Relaxed structures: Amm2 BaTiO3(100) on P-43m Cu3TaS4(100)

4 cells of BaTiO3(100) on 2 of Cu3TaS4(100), with [01-1] along [011]; the film is strained by −3.9% and −4.1% in the plane and +3.4% along its normal. The learned potential PET-MAD placed the film on the substrate, for up to three pairs of terminations. DFT then relaxed up to 6 Å on each side of the interface, with the rest of the substrate held and the rest of the film rigid, and the same atoms of each slab alone.

The interface (20 Ba, 24 Cu, 60 O, 32 S, 8 Ta and 20 Ti atoms), relaxed in r2SCAN+rVV10:
164
Lattice="5.4481 5.4481 0 -5.4481 5.4481 0 0 0 56" pbc="T T F"
Cu 2.723 2.725 7.199
S 1.382 1.383 8.362
S -1.34 4.108 8.357
S 1.344 6.791 8.353
S -1.38 9.514 8.359
Ta -2.722 2.724 9.54
Ta 2.726 2.725 9.731
Cu 0.003 2.796 9.691
Cu 2.644 5.447 9.691
Cu -2.652 5.451 9.69
Cu 0 8.092 9.692
S 4.034 6.858 10.935
S 1.412 9.481 10.936
S 1.392 4.053 11.051
S -1.396 6.84 11.051
Cu 2.724 8.171 12.343
Cu 2.723 2.724 12.421
S 1.391 1.391 13.77
S -1.391 4.057 13.77
S 4.057 4.057 13.77
S 1.391 6.839 13.77
Ta -2.724 2.724 15.103
Cu 0 2.724 15.103
Ta 2.724 2.724 15.103
Cu -2.724 5.448 15.103
Cu 2.724 5.448 15.103
Cu 0 8.172 15.103
S -1.391 1.391 16.436
S -4.057 4.057 16.436
S 1.391 4.057 16.436
S -1.391 6.839 16.436
Cu -2.724 2.724 17.827
Cu 2.724 2.724 17.827
S 1.391 1.391 19.218
S -1.391 4.057 19.218
S 4.057 4.057 19.218
S 1.391 6.839 19.218
Ta -2.724 2.724 20.551
Cu 0 2.724 20.551
Ta 2.724 2.724 20.551
Cu -2.724 5.448 20.551
Cu 2.724 5.448 20.551
Cu 0 8.172 20.551
S -1.391 1.391 21.884
S -4.057 4.057 21.884
S 1.391 4.057 21.884
S -1.391 6.839 21.884
Cu -2.724 2.725 23.232
Cu 2.724 2.724 23.31
S -1.378 4.068 24.584
S 1.381 6.828 24.584
S 4.034 4.033 24.707
S -4.032 6.862 24.708
Ta -2.723 2.724 25.901
Cu 0.006 2.794 25.943
Cu 2.654 5.443 25.942
Cu -2.651 5.453 25.942
Cu -0.004 8.102 25.942
Ta -2.723 8.172 26.108
S -1.378 1.378 27.273
S -4.068 4.069 27.272
S 1.33 4.119 27.316
S -1.328 6.777 27.316
Cu 2.724 8.17 28.476
Ba -2.722 5.495 30.25
Ba -0.05 8.168 30.25
Ba 0.048 2.725 30.25
Ba 2.72 5.397 30.25
O 2.722 8.169 30.333
O -0.001 5.446 30.407
O -2.725 8.169 30.428
O -0.001 10.894 30.395
Ti -0.001 5.447 32.249
Ti 5.447 5.447 32.242
Ti 2.723 2.723 32.288
O -1.369 4.076 32.328
O 1.367 6.813 32.329
O 4.08 6.811 32.335
Ti 2.723 8.171 32.338
O 1.365 9.527 32.335
O 1.36 4.084 32.364
O -4.089 6.806 32.357
O -1.363 6.806 32.364
O -1.361 9.532 32.357
Ba 0.008 2.725 34.413
Ba 2.724 5.442 34.413
Ba -2.726 5.459 34.413
Ba -0.01 8.175 34.413
O 2.722 8.168 34.421
O -0.002 5.441 34.488
O -2.726 8.167 34.479
O -0.002 10.89 34.489
Ti 0.002 0.027 36.392
Ti -2.722 2.751 36.392
Ti 2.726 2.751 36.392
Ti 0.002 5.475 36.392
O -1.355 4.046 36.525
O 1.349 4.049 36.523
O -4.079 6.77 36.525
O -1.375 6.773 36.523
O 1.369 6.77 36.525
O 4.073 6.773 36.523
O -1.355 9.494 36.525
O 1.349 9.497 36.523
Ba 0.001 2.726 38.51
Ba -2.723 5.45 38.51
Ba 2.725 5.45 38.51
Ba 0.001 8.174 38.51
O 0.001 5.435 38.617
O -2.724 8.159 38.617
O 2.724 8.159 38.617
O 0 10.883 38.617
Ti 0.002 0.027 40.499
Ti -2.722 2.751 40.499
Ti 2.726 2.751 40.499
Ti 0.002 5.475 40.499
O -1.355 4.046 40.632
O 1.349 4.049 40.63
O -4.079 6.77 40.632
O -1.375 6.773 40.63
O 1.369 6.77 40.632
O 4.073 6.773 40.63
O -1.355 9.494 40.632
O 1.349 9.497 40.63
Ba 0.001 2.726 42.617
Ba -2.723 5.45 42.617
Ba 2.725 5.45 42.617
Ba 0.001 8.174 42.617
O 0.001 5.435 42.723
O -2.724 8.159 42.723
O 2.724 8.159 42.723
O 0 10.883 42.723
Ti 2.718 2.727 44.643
Ti -0.006 5.451 44.643
Ti 5.442 5.451 44.643
Ti 2.718 8.175 44.643
O -1.354 4.068 44.723
O 1.366 4.069 44.722
O -4.078 6.792 44.723
O -1.358 6.793 44.722
O 1.37 6.792 44.723
O 4.09 6.793 44.722
O -1.354 9.516 44.723
O 1.366 9.517 44.722
Ba 0.002 2.72 46.818
Ba -2.722 5.444 46.818
O 0.004 5.434 46.793
Ba 2.726 5.444 46.818
O -2.72 8.158 46.793
Ba 0.002 8.168 46.818
O 2.728 8.158 46.793
O 0.004 10.882 46.793
Ti 0.001 0.021 48.68
Ti -2.723 2.745 48.68
Ti 2.725 2.745 48.68
Ti 0.001 5.469 48.68
O -1.354 4.035 48.84
O 1.369 4.034 48.838
O -4.078 6.759 48.84
O -1.355 6.758 48.838
O 1.37 6.759 48.84
O 4.093 6.758 48.838
O -1.354 9.483 48.84
O 1.369 9.482 48.838

The strained slab of Amm2 BaTiO3(100) alone (20 Ba, 60 O and 20 Ti atoms), relaxed in r2SCAN+rVV10:
100
Lattice="5.4481 5.4481 0 -5.4481 5.4481 0 0 0 32" pbc="T T F"
Ba -0.001 2.723 6.724
Ba -2.725 5.447 6.724
Ba 2.723 5.447 6.724
Ba -0.001 8.171 6.724
O -0.002 5.446 6.772
O 5.446 5.446 6.772
O -2.726 8.169 6.772
O 2.723 8.169 6.772
O -1.362 1.361 8.734
Ti 2.723 2.723 8.665
O -1.365 4.085 8.734
O 1.359 4.082 8.734
O 4.083 4.085 8.734
Ti -0.001 5.447 8.664
Ti 5.447 5.447 8.664
O -4.086 6.806 8.735
O -1.362 6.809 8.734
O 1.362 6.806 8.734
Ti 2.723 8.171 8.664
O 1.359 9.53 8.734
Ba -0.001 2.727 10.813
Ba -2.725 5.451 10.813
Ba 2.723 5.451 10.813
Ba -0.001 8.175 10.813
O -0.002 5.443 10.861
O -2.726 8.167 10.86
O 2.722 8.167 10.861
O -0.002 10.891 10.861
Ti 0.002 0.028 12.783
Ti -2.722 2.752 12.783
Ti 2.726 2.752 12.783
Ti 0.002 5.476 12.783
O -1.355 4.046 12.915
O 1.349 4.049 12.913
O -4.079 6.77 12.915
O -1.375 6.773 12.913
O 1.369 6.77 12.915
O 4.073 6.773 12.913
O -1.355 9.494 12.915
O 1.349 9.497 12.913
Ba 0 2.727 14.901
Ba -2.724 5.451 14.901
Ba 2.724 5.451 14.901
Ba 0 8.175 14.901
O 0 5.435 15.007
O -2.724 8.159 15.007
O 2.724 8.159 15.007
O 0 10.883 15.007
Ti 0.002 0.028 16.89
Ti -2.722 2.752 16.89
Ti 2.726 2.752 16.89
Ti 0.002 5.476 16.89
O -1.355 4.046 17.022
O 1.349 4.049 17.02
O -4.079 6.77 17.022
O -1.375 6.773 17.02
O 1.369 6.77 17.022
O 4.073 6.773 17.02
O -1.355 9.494 17.022
O 1.349 9.497 17.02
Ba 0 2.727 19.007
Ba -2.724 5.451 19.007
Ba 2.724 5.451 19.007
Ba 0 8.175 19.007
O 0 5.435 19.114
O -2.724 8.159 19.114
O 2.724 8.159 19.114
O 0 10.883 19.114
Ti 2.718 2.727 21.033
Ti -0.006 5.451 21.033
Ti 5.442 5.451 21.033
Ti 2.718 8.175 21.033
O -1.355 4.068 21.113
O 1.366 4.069 21.112
O -4.079 6.792 21.113
O -1.358 6.794 21.112
O 1.37 6.792 21.113
O 4.09 6.793 21.112
O -1.355 9.516 21.113
O 1.366 9.518 21.112
Ba 0.002 2.72 23.209
Ba -2.722 5.444 23.209
O 0.003 5.435 23.184
Ba 2.726 5.444 23.209
O -2.721 8.159 23.184
Ba 0.002 8.168 23.209
O 2.728 8.159 23.184
O 0.003 10.883 23.184
Ti 0.001 0.021 25.07
Ti -2.723 2.745 25.07
Ti 2.725 2.745 25.07
Ti 0.001 5.469 25.07
O -1.354 4.036 25.23
O 1.369 4.034 25.228
O -4.078 6.76 25.23
O -1.355 6.758 25.228
O 1.37 6.76 25.23
O 4.093 6.758 25.228
O -1.354 9.484 25.23
O 1.369 9.482 25.228

The interface (20 Ba, 24 Cu, 60 O, 32 S, 8 Ta and 20 Ti atoms), relaxed in r2SCAN+rVV10:
164
Lattice="5.4481 5.4481 0 -5.4481 5.4481 0 0 0 56" pbc="T T F"
Cu 2.723 2.725 7.491
S -1.34 4.108 8.649
S 1.344 6.791 8.646
S 1.382 1.383 8.655
S -1.38 9.514 8.652
Ta -2.722 2.724 9.833
Ta 2.726 2.725 10.024
Cu 0.003 2.796 9.984
Cu 2.644 5.447 9.984
Cu -2.652 5.451 9.982
Cu 0 8.092 9.985
S 4.034 6.858 11.227
S 1.412 9.481 11.229
S 1.392 4.053 11.343
S -1.396 6.84 11.344
Cu 2.724 8.171 12.636
Cu 2.723 2.724 12.714
S 1.391 1.391 14.062
S -1.391 4.057 14.062
S 4.057 4.057 14.062
S 1.391 6.839 14.062
Ta -2.724 2.724 15.395
Cu 0 2.724 15.395
Ta 2.724 2.724 15.395
Cu -2.724 5.448 15.395
Cu 2.724 5.448 15.395
Cu 0 8.172 15.395
S -1.391 1.391 16.729
S -4.057 4.057 16.729
S 1.391 4.057 16.729
S -1.391 6.839 16.729
Cu -2.724 2.724 18.119
Cu 2.724 2.724 18.119
S 1.391 1.391 19.51
S -1.391 4.057 19.51
S 4.057 4.057 19.51
S 1.391 6.839 19.51
Ta -2.724 2.724 20.843
Cu 0 2.724 20.843
Ta 2.724 2.724 20.843
Cu -2.724 5.448 20.843
Cu 2.724 5.448 20.843
Cu 0 8.172 20.843
S -1.391 1.391 22.177
S -4.057 4.057 22.177
S 1.391 4.057 22.177
S -1.391 6.839 22.177
Cu -2.721 2.728 23.566
Cu 2.73 2.732 23.578
S -1.408 4.061 24.905
S 1.413 6.867 24.919
S -1.398 9.496 24.934
S 1.427 1.439 24.963
Cu 0.012 2.792 26.228
Cu -2.69 5.464 26.235
Cu 2.708 5.457 26.169
Cu 0.025 8.186 26.206
Ta -2.707 2.748 26.306
Ta -2.696 8.187 26.342
S -1.285 1.311 27.458
S -4.115 4.141 27.483
S 1.351 4.161 27.508
S -1.275 6.777 27.483
Cu -1.132 3.341 28.64
O 0.079 2.623 30.091
O -2.584 2.651 30.079
O -2.619 5.332 30.096
O 0.059 5.304 30.102
Ti -1.266 6.585 30.15
O 0.119 8.045 30.142
Ti 1.516 3.888 30.187
O 2.803 5.335 30.152
Ti 4.189 6.545 30.223
O -2.633 8.063 30.167
Ti 1.434 9.32 30.15
O 0.092 10.77 30.158
Ba -1.264 3.923 32.119
Ba -3.98 6.643 32.099
Ba 1.452 6.65 32.1
Ba -1.255 9.35 32.127
O 1.454 3.935 32.166
O -1.263 6.646 32.17
O 4.181 6.655 32.157
O 1.47 9.378 32.166
O 0.098 2.565 34.202
Ti 1.461 3.924 34.173
O -2.625 5.289 34.205
O 0.102 5.29 34.206
O 2.824 5.29 34.204
Ti -1.263 6.645 34.164
Ti 4.186 6.645 34.194
O -2.624 8.013 34.203
O 0.099 8.013 34.203
O 2.825 8.011 34.203
Ti 1.463 9.371 34.161
O 0.101 10.739 34.203
Ba -1.262 3.932 36.211
Ba -3.986 6.656 36.211
Ba 1.462 6.656 36.211
Ba -1.262 9.38 36.211
O 1.462 3.916 36.317
O -1.262 6.64 36.317
O 4.186 6.64 36.317
O 1.462 9.364 36.317
Ti 1.463 3.957 38.2
Ti -1.261 6.681 38.2
Ti 4.187 6.681 38.2
Ti 1.463 9.405 38.2
O 0.107 2.527 38.332
O -2.617 5.251 38.332
O 0.087 5.254 38.33
O 2.831 5.251 38.332
O -2.637 7.978 38.33
O 0.107 7.975 38.332
O 2.811 7.978 38.33
O 0.087 10.702 38.33
Ba -1.262 3.932 40.317
Ba -3.986 6.656 40.317
Ba 1.462 6.656 40.317
Ba -1.262 9.38 40.317
O 1.462 3.916 40.424
O -1.262 6.64 40.424
O 4.186 6.64 40.424
O 1.462 9.364 40.424
Ti 1.463 3.957 42.306
Ti -1.261 6.681 42.306
Ti 4.187 6.681 42.306
Ti 1.463 9.405 42.306
O 0.107 2.527 42.439
O -2.617 5.251 42.439
O 0.087 5.254 42.437
O 2.831 5.251 42.439
O -2.637 7.978 42.437
O 0.107 7.975 42.439
O 2.811 7.978 42.437
O 0.087 10.702 42.437
Ba -1.262 3.92 44.438
Ba -3.986 6.644 44.438
Ba 1.462 6.644 44.438
Ba -1.262 9.368 44.438
O 1.461 3.915 44.483
O -1.263 6.639 44.483
O 4.185 6.639 44.483
O 1.461 9.363 44.483
O 0.101 2.55 46.534
Ti 1.459 3.917 46.508
O -2.623 5.274 46.534
O 0.099 5.275 46.534
O 2.826 5.274 46.534
Ti -1.265 6.641 46.508
Ti 4.183 6.641 46.508
O -2.625 7.999 46.534
O 0.101 7.998 46.534
O 2.823 7.999 46.534
Ti 1.459 9.365 46.508
O 0.099 10.723 46.534
Ba -1.261 3.918 48.486
O 1.463 3.913 48.5
Ba -3.985 6.642 48.486
O -1.261 6.637 48.5
Ba 1.463 6.642 48.486
O 4.187 6.637 48.5
Ba -1.261 9.366 48.486
O 1.463 9.361 48.5

The strained slab of Amm2 BaTiO3(100) alone (20 Ba, 60 O and 20 Ti atoms), relaxed in r2SCAN+rVV10:
100
Lattice="5.4481 5.4481 0 -5.4481 5.4481 0 0 0 32" pbc="T T F"
O 0.148 2.576 6.814
O -2.576 5.301 6.813
O 0.148 5.298 6.813
O 2.872 5.301 6.813
O -2.576 8.022 6.813
O 0.148 8.024 6.813
O 2.872 8.022 6.814
O 0.148 10.746 6.814
Ti 1.43 3.939 6.932
Ti -1.294 6.663 6.932
Ti 4.154 6.662 6.933
Ti 1.43 9.386 6.932
Ba -1.261 3.939 8.782
Ba -3.985 6.662 8.782
Ba 1.463 6.663 8.782
Ba -1.261 9.387 8.782
O 1.471 3.938 8.853
O -1.254 6.662 8.852
O 4.194 6.662 8.853
O 1.47 9.386 8.853
O 0.109 2.574 10.903
Ti 1.46 3.941 10.892
O -2.615 5.298 10.904
O 0.109 5.299 10.904
O 2.833 5.298 10.904
Ti -1.264 6.665 10.892
Ti 4.184 6.665 10.892
O -2.615 8.024 10.904
O 0.109 8.021 10.904
O 2.833 8.024 10.904
Ti 1.46 9.389 10.892
O 0.109 10.747 10.904
Ba -1.259 3.946 12.905
Ba -3.983 6.67 12.905
Ba 1.465 6.67 12.905
Ba -1.259 9.394 12.905
O 1.465 3.93 13.012
O -1.259 6.654 13.012
O 4.189 6.654 13.012
O 1.465 9.378 13.012
Ti 1.466 3.971 14.894
Ti -1.257 6.695 14.894
Ti 4.191 6.695 14.894
Ti 1.466 9.419 14.894
O 0.11 2.541 15.027
O -2.614 5.265 15.027
O 0.09 5.268 15.025
O 2.834 5.265 15.027
O -2.634 7.992 15.025
O 0.11 7.989 15.027
O 2.814 7.992 15.025
O 0.09 10.716 15.025
Ba -1.259 3.946 17.012
Ba -3.983 6.67 17.012
Ba 1.465 6.67 17.012
Ba -1.259 9.394 17.012
O 1.465 3.93 17.118
O -1.259 6.654 17.118
O 4.189 6.654 17.118
O 1.465 9.378 17.118
Ti 1.466 3.971 19.001
Ti -1.257 6.695 19.001
Ti 4.191 6.695 19.001
Ti 1.466 9.419 19.001
O 0.11 2.541 19.133
O -2.614 5.265 19.133
O 0.09 5.268 19.131
O 2.834 5.265 19.133
O -2.634 7.992 19.131
O 0.11 7.989 19.133
O 2.814 7.992 19.131
O 0.09 10.716 19.131
Ba -1.259 3.934 21.133
Ba -3.983 6.658 21.133
Ba 1.465 6.658 21.133
Ba -1.259 9.382 21.133
O 1.464 3.929 21.177
O -1.26 6.653 21.177
O 4.188 6.653 21.177
O 1.464 9.377 21.177
O 0.105 2.564 23.229
Ti 1.462 3.931 23.203
O -2.619 5.288 23.229
O 0.102 5.289 23.229
O 2.829 5.288 23.229
Ti -1.262 6.655 23.203
Ti 4.186 6.655 23.203
O -2.622 8.013 23.229
O 0.105 8.012 23.229
O 2.826 8.013 23.229
Ti 1.462 9.379 23.203
O 0.102 10.737 23.229
Ba -1.258 3.932 25.181
O 1.466 3.927 25.195
Ba -3.982 6.656 25.181
O -1.258 6.651 25.195
Ba 1.466 6.656 25.181
O 4.19 6.651 25.195
Ba -1.258 9.38 25.181
O 1.466 9.375 25.195
